Relaxed structures from a DFT study of the 30° Shockley partial in InAs (F-43m)

They can include metastable forms and reference structures, such as a clean host or a free molecule. Learned potentials proposed many of the starting structures, and made any amorphous part.

A clean dipole's atoms and cell (142 As and 142 In atoms), relaxed in r2SCAN:
284
Lattice="22.7302 -21.0048 1.1799 21.9552 21.0048 -1.3088 0 0 8.6403" pbc="T T T"
In 29.366 10.681 -0.621
As 29.334 13.344 -0.568
In 26.867 7.318 -0.467
As 26.839 9.953 -0.502
In 14.358 11.099 -0.528
In 24.416 14.38 -0.465
As 24.356 6.507 -0.389
As 16.819 6.575 -0.439
In 19.335 7.426 -0.392
As 19.351 10.072 -0.444
In 21.865 10.904 -0.441
As 21.906 13.545 -0.43
In 16.918 14.523 -0.444
As 24.511 17.017 -0.4
In 19.537 17.971 -0.356
In 24.416 3.873 -0.267
As 26.965 -0.467 0.014
As 19.433 -0.419 -0.03
In 21.95 0.429 -0.04
In 29.536 0.211 0.06
In 13.862 0.308 0.082
As 24.587 -3.932 0.171
In 27.083 -3.079 0.201
In 19.603 -3.047 0.178
As 17.122 -3.914 0.268
As 32.08 -3.767 0.323
In 17.182 -6.544 0.353
In 32.167 -6.413 0.443
As 14.679 -7.349 0.519
As 37.103 -7.221 0.644
In 12.302 -3.354 0.564
In 9.816 -6.701 0.65
As 9.815 -4.066 0.728
In 34.46 -2.692 0.717
As 39.718 -3.841 0.803
In 10.801 0.22 0.778
In 5.067 -3.145 0.854
As 42.509 -0.399 0.948
As 5.387 -0.508 0.957
In 2.9 0.407 1.029
In 40.025 0.52 1.019
As 34.716 0.185 1.185
As 40.367 3.137 1.167
In 5.621 3.912 1.216
As 33.376 2.376 1.313
As 10.638 2.887 1.308
In 35.478 4.021 1.256
As 35.455 6.625 1.347
In 8.191 7.374 1.374
In 30.669 7.062 1.479
As 30.598 9.757 1.524
In 13.065 3.93 1.594
As 13.111 6.578 1.596
As 15.599 10.173 1.645
In 28.148 14.293 1.61
As 28.112 6.446 1.688
In 15.59 7.509 1.698
As 23.106 10.025 1.719
In 25.615 10.85 1.666
In 18.121 10.979 1.71
As 25.638 13.488 1.686
As 18.157 13.624 1.717
In 20.678 14.441 1.734
In 28.203 3.817 1.812
As 20.597 6.564 1.778
In 23.114 7.388 1.767
As 20.771 17.078 1.796
In 23.296 17.919 1.771
As 25.674 3.008 1.903
As 18.111 3.091 1.858
In 20.632 3.929 1.895
As 15.622 -0.444 2.061
In 18.147 0.463 2.089
As 23.19 -0.429 2.151
As 30.982 -0.255 2.241
In 25.72 0.378 2.155
As 20.851 -3.905 2.347
In 23.345 -3.055 2.316
As 25.842 -17.959 2.382
In 20.903 -17.03 2.421
As 25.934 -7.414 2.44
In 20.926 -6.536 2.441
As 28.371 -3.908 2.383
In 15.897 -3.042 2.428
In 30.806 -2.826 2.44
As 28.404 -14.453 2.472
As 20.944 -14.397 2.488
In 23.441 -13.546 2.458
As 23.451 -10.911 2.476
In 18.466 -10.023 2.531
In 25.948 -10.046 2.479
As 18.433 -7.392 2.51
In 28.432 -6.529 2.483
In 15.979 -13.503 2.573
As 30.94 -10.963 2.556
As 15.971 -10.869 2.616
As 33.418 -7.31 2.623
In 11.035 -10.156 2.743
In 33.4 -9.975 2.675
In 13.452 -6.486 2.721
As 11.042 -7.523 2.802
In 35.854 -6.268 2.795
As 13.416 -3.796 2.853
As 35.856 -3.536 2.872
In 8.73 -3.101 2.944
As 9.242 -0.499 2.909
As 6.269 -4.062 2.991
In 38.472 -2.932 2.967
In 6.719 0.381 3.096
In 43.807 0.45 3.118
As 1.611 -0.451 3.185
As 38.698 -0.309 3.174
In 36.254 0.712 3.346
In 39.206 4.068 3.336
As 6.857 3.014 3.376
As 36.735 3.274 3.412
In 31.971 3.25 3.531
In 9.405 3.767 3.492
In 34.179 7.372 3.519
As 31.896 6.054 3.612
As 9.415 6.449 3.552
In 11.861 7.454 3.736
As 11.899 10.117 3.674
In 29.372 10.699 3.699
As 26.845 9.96 3.818
In 14.358 11.095 3.794
As 29.357 13.366 3.753
As 14.324 3.034 3.853
As 24.356 6.507 3.931
As 16.829 6.606 3.881
In 26.869 7.323 3.853
In 19.349 7.438 3.929
As 19.355 10.081 3.876
In 21.869 10.909 3.879
As 21.908 13.55 3.89
In 24.418 14.384 3.855
In 16.918 14.521 3.876
As 24.514 17.021 3.918
As 29.397 2.864 3.969
In 16.835 3.956 3.989
In 19.536 17.969 3.966
As 21.888 3.058 4.072
In 24.415 3.872 4.053
As 26.973 -0.469 4.333
As 19.374 -0.403 4.304
In 21.907 0.429 4.287
In 14.713 0.467 4.324
In 29.542 0.21 4.379
In 24.612 -17.069 4.547
As 24.585 -3.933 4.491
In 27.082 -3.081 4.522
In 19.611 -3.029 4.497
As 22.11 -17.923 4.573
As 24.672 -14.431 4.614
In 27.171 -13.56 4.631
As 27.197 -10.92 4.644
In 22.211 -10.033 4.637
As 22.173 -7.405 4.604
In 24.671 -6.556 4.591
As 17.134 -3.897 4.592
As 32.08 -3.766 4.643
As 17.233 -14.32 4.726
In 19.727 -13.5 4.656
As 19.715 -10.876 4.683
In 29.699 -10.047 4.701
As 29.7 -7.399 4.657
In 17.199 -6.531 4.678
In 14.72 -10.05 4.794
As 14.717 -7.401 4.827
In 32.167 -6.412 4.762
As 12.265 -11 4.887
In 12.162 -2.503 4.934
As 37.103 -7.223 4.965
In 9.834 -6.642 4.97
In 34.46 -2.691 5.037
As 9.945 -4.016 5.053
As 39.717 -3.843 5.124
In 5.073 -3.145 5.167
In 10.588 0.039 5.173
As 5.433 -0.509 5.263
As 42.503 -0.401 5.27
In 2.932 0.399 5.342
In 40.02 0.521 5.339
As 34.717 0.186 5.505
As 40.368 3.136 5.485
In 5.611 3.91 5.534
As 33.376 2.376 5.633
As 10.676 2.763 5.621
In 35.477 4.022 5.578
As 35.454 6.627 5.669
In 8.183 7.398 5.696
In 30.668 7.059 5.798
As 30.595 9.754 5.84
As 13.106 6.542 5.913
In 28.143 14.287 5.925
In 13.068 3.881 5.997
As 28.111 6.445 6.007
In 15.579 7.496 6.027
As 23.105 10.023 6.039
As 15.596 10.164 5.967
In 25.613 10.847 5.985
In 18.117 10.975 6.031
As 25.634 13.484 6.005
As 18.156 13.62 6.038
In 28.203 3.817 6.132
As 20.596 6.56 6.101
In 23.112 7.385 6.087
In 20.677 14.44 6.055
As 20.773 17.077 6.117
In 23.299 17.92 6.092
As 25.674 3.008 6.223
As 18.104 3.089 6.179
In 20.63 3.924 6.216
As 23.197 -0.431 6.454
In 25.725 0.378 6.467
In 18.115 0.463 6.472
In 23.344 -3.056 6.638
As 30.981 -0.255 6.564
As 25.838 -17.963 6.701
In 20.904 -17.029 6.741
As 20.849 -3.906 6.665
As 28.372 -3.91 6.703
In 15.9 -3.025 6.747
As 15.553 -0.399 6.655
As 28.403 -14.453 6.791
As 20.944 -14.396 6.808
In 23.441 -13.545 6.778
As 23.452 -10.91 6.796
In 18.464 -10.026 6.849
In 25.95 -10.045 6.8
As 18.436 -7.396 6.833
As 25.934 -7.414 6.76
In 20.928 -6.537 6.762
In 28.433 -6.532 6.803
In 30.807 -2.827 6.76
In 15.978 -13.498 6.902
As 30.937 -10.946 6.875
As 33.417 -7.305 6.942
As 13.412 -3.845 6.904
As 15.968 -10.863 6.954
In 33.4 -9.968 6.994
In 13.456 -6.526 6.977
In 11.031 -10.163 7.058
As 11.037 -7.531 7.112
In 35.854 -6.265 7.115
As 35.856 -3.534 7.192
In 8.71 -3.13 7.193
As 6.251 -4.07 7.316
In 38.472 -2.931 7.287
As 9.186 -0.53 7.369
In 43.811 0.449 7.431
As 1.617 -0.45 7.494
As 38.698 -0.308 7.496
In 6.685 0.381 7.457
In 36.254 0.711 7.667
As 6.852 3.016 7.689
As 36.736 3.273 7.732
In 39.209 4.062 7.655
In 9.403 3.765 7.759
In 34.179 7.378 7.84
In 31.971 3.251 7.851
As 31.896 6.058 7.933
As 9.416 6.449 7.851
In 11.863 7.456 8.043
As 11.899 10.119 7.991
As 14.325 2.938 8.177
As 29.396 2.866 8.289
In 16.809 3.913 8.315
As 21.891 3.058 8.392
As 22.111 -17.924 8.893
In 24.613 -17.07 8.869
As 24.672 -14.431 8.934
As 22.174 -7.404 8.925
In 24.672 -6.555 8.912
As 17.238 -14.328 9.044
In 27.17 -13.561 8.95
In 19.729 -13.498 8.977
As 19.715 -10.874 9.004
As 27.197 -10.921 8.965
In 22.211 -10.032 8.957
In 29.699 -10.048 9.028
As 29.7 -7.4 8.98
In 14.705 -10.007 9.122
As 12.263 -10.992 9.208

The stacking fault alone (6 As and 6 In atoms), relaxed in r2SCAN:
12
Lattice="3.7414 0 2.1601 -1.2471 21.1898 -2.1601 0 0 4.3201" pbc="T T T"
In 1.87 7.507 1.08
As 1.87 10.153 1.08
In -0.624 14.563 1.08
As -0.624 17.208 1.08
In 1.87 18.095 1.08
As 1.87 20.748 1.08
In 0.623 0.445 3.24
As 0.623 3.099 3.24
In 3.118 3.98 3.24
As 3.118 6.625 3.24
In 0.623 11.035 3.24
As 0.623 13.681 3.24

A clean dipole's atoms and cell (144 As and 144 In atoms), relaxed in r2SCAN:
288
Lattice="23.2247 -21.178 1.2163 21.7902 21.178 -1.1444 0 0 8.6403" pbc="T T T"
In 14.349 10.987 -0.42
In 29.325 11.04 -0.408
As 14.377 13.637 -0.4
As 29.313 13.674 -0.366
As 24.403 6.605 -0.28
In 19.377 7.451 -0.296
In 26.892 7.482 -0.329
As 19.362 10.1 -0.325
As 26.85 10.129 -0.339
In 21.86 10.995 -0.305
As 21.875 13.644 -0.277
In 16.884 14.515 -0.306
In 24.367 14.543 -0.296
As 24.42 17.191 -0.225
In 19.453 18.059 -0.187
In 19.91 -3.104 0.235
As 17.435 -4.003 0.313
In 27.43 -3.064 0.251
In 14.705 0.413 0.306
In 17.5 -6.646 0.401
As 32.59 -3.859 0.376
As 15.021 -7.547 0.486
In 32.572 -6.527 0.512
In 10.018 -6.674 0.695
In 12.484 -3.22 0.699
As 9.999 -4.039 0.781
In 5.115 -3.071 0.869
In 35.114 -3.032 0.899
As 5.272 -0.418 0.944
As 40.172 -4.017 0.99
In 2.789 0.468 1.029
In 10.107 0.479 0.994
As 42.868 -0.471 1.173
In 40.398 0.423 1.226
In 5.47 4.008 1.235
As 35.287 -0.409 1.328
As 10.524 3.087 1.323
As 40.51 3.072 1.4
In 8.045 7.52 1.398
As 12.447 -0.644 1.45
In 35.578 4.017 1.557
As 35.603 6.656 1.586
As 33.09 3.227 1.714
In 13.087 3.872 1.699
As 13.08 6.539 1.665
In 30.605 7.54 1.71
As 30.576 10.173 1.735
As 28.14 6.61 1.83
In 15.594 7.434 1.789
As 15.6 10.089 1.753
In 18.105 10.979 1.829
In 25.606 11.011 1.825
In 28.08 14.553 1.806
As 18.25 3.059 1.919
In 28.224 3.962 1.913
As 20.656 6.599 1.874
In 23.152 7.481 1.878
As 23.115 10.125 1.855
As 18.132 13.63 1.857
As 25.599 13.656 1.858
In 20.631 14.526 1.888
As 30.797 -0.464 2.024
As 25.74 3.081 1.97
In 20.739 3.96 1.954
As 20.695 17.174 1.966
In 23.192 18.086 1.951
In 25.921 0.441 2.123
As 23.437 -0.448 2.184
In 18.592 0.444 2.197
As 16.171 -0.505 2.311
As 26.187 -18.062 2.438
As 21.159 -3.971 2.413
As 28.711 -3.947 2.444
In 23.649 -3.083 2.378
In 33.109 0.689 2.436
In 21.201 -17.201 2.485
As 21.266 -14.556 2.547
As 28.758 -14.524 2.532
In 23.756 -13.657 2.521
As 23.779 -11.012 2.539
In 26.275 -10.121 2.548
As 26.263 -7.477 2.509
In 21.235 -6.615 2.504
In 16.226 -3.148 2.494
In 31.218 -3.047 2.468
In 16.298 -13.658 2.635
As 31.299 -11.002 2.628
In 18.778 -10.146 2.585
As 18.745 -7.5 2.569
In 28.764 -6.589 2.556
As 16.286 -11.014 2.669
As 33.826 -7.465 2.705
In 13.799 -6.81 2.701
As 13.827 -4.203 2.703
In 11.286 -10.176 2.791
In 33.808 -10.13 2.769
As 11.274 -7.543 2.832
In 36.346 -6.631 2.962
As 6.306 -3.985 3.021
As 36.396 -3.982 3.043
In 8.784 -3.103 2.95
As 8.785 -0.447 3.064
In 38.928 -3.129 3.158
As 1.577 -0.439 3.207
In 6.368 0.504 3.172
In 44.103 0.44 3.341
As 39.172 -0.49 3.373
As 6.711 3.129 3.403
In 36.695 0.361 3.47
In 9.249 3.984 3.472
In 39.256 3.951 3.567
As 9.295 6.63 3.578
As 36.787 3.04 3.672
As 11.837 10.122 3.739
In 11.82 7.458 3.796
In 34.361 7.533 3.759
As 14.462 3.014 3.909
In 31.912 4.135 3.898
As 31.849 6.75 3.878
In 14.347 10.992 3.9
In 29.334 11.032 3.911
As 14.37 13.646 3.92
As 29.322 13.672 3.948
As 12.496 -0.658 3.952
In 16.956 3.939 4.044
As 16.886 6.581 3.965
As 24.404 6.604 4.041
In 19.39 7.464 4.025
In 26.893 7.494 3.99
As 19.368 10.109 3.995
As 26.852 10.138 3.981
In 21.864 10.999 4.016
As 21.876 13.645 4.044
In 16.88 14.516 4.017
In 24.367 14.541 4.029
As 21.995 3.071 4.135
As 29.491 3.072 4.052
In 24.482 3.959 4.119
As 24.417 17.188 4.101
In 19.446 18.065 4.132
In 29.61 0.401 4.223
As 27.135 -0.453 4.317
In 22.198 0.438 4.347
As 19.72 -0.454 4.423
In 14.857 0.424 4.385
As 22.445 -18.085 4.634
In 24.939 -17.18 4.608
As 24.92 -3.967 4.553
In 19.915 -3.092 4.573
In 27.417 -3.077 4.576
As 25.01 -14.532 4.676
In 20.016 -13.681 4.714
In 27.51 -13.639 4.696
As 20.029 -11.033 4.734
As 27.543 -10.988 4.713
In 22.519 -10.141 4.697
As 22.497 -7.496 4.664
As 30.063 -7.437 4.733
In 17.498 -6.636 4.739
In 24.991 -6.609 4.657
As 17.439 -3.991 4.68
As 32.602 -3.851 4.698
As 17.532 -14.577 4.772
In 30.049 -10.093 4.775
In 32.574 -6.522 4.831
In 12.517 -3.218 4.756
As 12.552 -11.01 4.94
In 15.049 -10.17 4.863
As 15.021 -7.532 4.902
In 10.024 -6.662 5.002
As 10.031 -4.021 5.061
In 10.254 0.465 5.065
In 5.112 -3.081 5.206
In 35.152 -3.08 5.212
In 33.202 0.678 5.247
As 40.165 -4.015 5.323
As 5.248 -0.431 5.354
In 2.778 0.469 5.401
As 42.838 -0.461 5.487
In 40.355 0.428 5.566
As 10.562 3.057 5.622
In 5.464 4.01 5.568
As 35.51 -0.49 5.682
As 40.498 3.08 5.718
In 8.039 7.531 5.727
In 35.598 4.021 5.841
As 35.611 6.656 5.897
As 33.127 3.206 6.026
In 13.113 3.854 6
As 13.089 6.526 5.984
As 28.143 6.622 6.145
In 15.597 7.43 6.108
In 30.607 7.562 6.059
As 15.599 10.086 6.072
As 30.586 10.195 6.066
In 18.103 10.975 6.15
In 25.609 11.016 6.148
In 28.1 14.569 6.121
As 18.225 3.057 6.242
In 28.221 3.974 6.181
As 20.65 6.586 6.195
In 23.147 7.477 6.197
As 23.117 10.123 6.175
As 18.13 13.624 6.175
As 25.615 13.665 6.178
In 20.626 14.52 6.207
As 25.742 3.085 6.284
In 20.73 3.941 6.283
As 20.686 17.167 6.281
In 23.179 18.075 6.271
As 31.014 -0.382 6.37
As 23.456 -0.46 6.505
In 18.386 0.429 6.541
In 25.915 0.447 6.465
As 21.175 -3.983 6.732
In 23.66 -3.094 6.702
As 15.873 -0.463 6.687
As 26.183 -18.061 6.766
In 21.196 -17.201 6.802
In 23.755 -13.654 6.839
As 26.27 -7.465 6.828
In 21.246 -6.624 6.823
As 28.735 -3.922 6.761
In 16.16 -3.1 6.816
In 31.242 -2.995 6.785
As 21.263 -14.553 6.867
As 28.756 -14.522 6.863
As 23.778 -11.006 6.858
In 18.792 -10.155 6.904
In 26.276 -10.112 6.866
As 18.761 -7.514 6.885
In 28.775 -6.571 6.874
In 16.314 -13.69 6.95
As 16.314 -11.056 6.987
As 31.298 -10.995 6.951
As 33.825 -7.464 7.025
In 13.73 -6.587 7.031
As 13.663 -3.913 7.038
In 11.3 -10.154 7.114
In 33.808 -10.127 7.089
As 11.267 -7.512 7.154
In 36.345 -6.633 7.294
As 6.362 -3.962 7.339
In 8.864 -3.094 7.262
As 9.129 -0.442 7.328
As 36.385 -3.985 7.394
In 38.909 -3.112 7.485
As 1.526 -0.45 7.529
In 6.609 0.465 7.459
As 39.112 -0.467 7.726
In 44.073 0.447 7.653
As 6.742 3.11 7.715
In 9.266 3.969 7.777
In 36.64 0.468 7.871
In 39.273 3.965 7.9
As 9.306 6.62 7.886
As 36.783 3.115 8.004
In 11.824 7.459 8.109
In 34.357 7.51 8.075
As 11.838 10.123 8.057
In 31.885 4.035 8.193
As 31.861 6.675 8.188
As 14.41 2.977 8.256
As 16.871 6.556 8.289
As 29.436 3.113 8.363
In 16.926 3.905 8.375
In 24.494 3.963 8.438
In 29.667 0.482 8.467
As 22.007 3.072 8.455
As 27.192 -0.435 8.618
In 22.203 0.436 8.634
As 19.736 -0.468 8.661
In 24.932 -17.175 8.929
As 24.931 -3.958 8.88
As 22.439 -18.082 8.952
As 25.005 -14.529 8.996
In 20.02 -13.675 9.038
In 27.503 -13.63 9.016
As 27.54 -10.982 9.032
In 22.523 -10.136 9.021
As 22.501 -7.49 8.991
In 24.996 -6.602 8.979
As 17.535 -14.565 9.109
As 20.033 -11.027 9.063
In 15.044 -10.185 9.135
In 30.047 -10.091 9.097
As 30.06 -7.436 9.054
As 12.547 -11.028 9.257
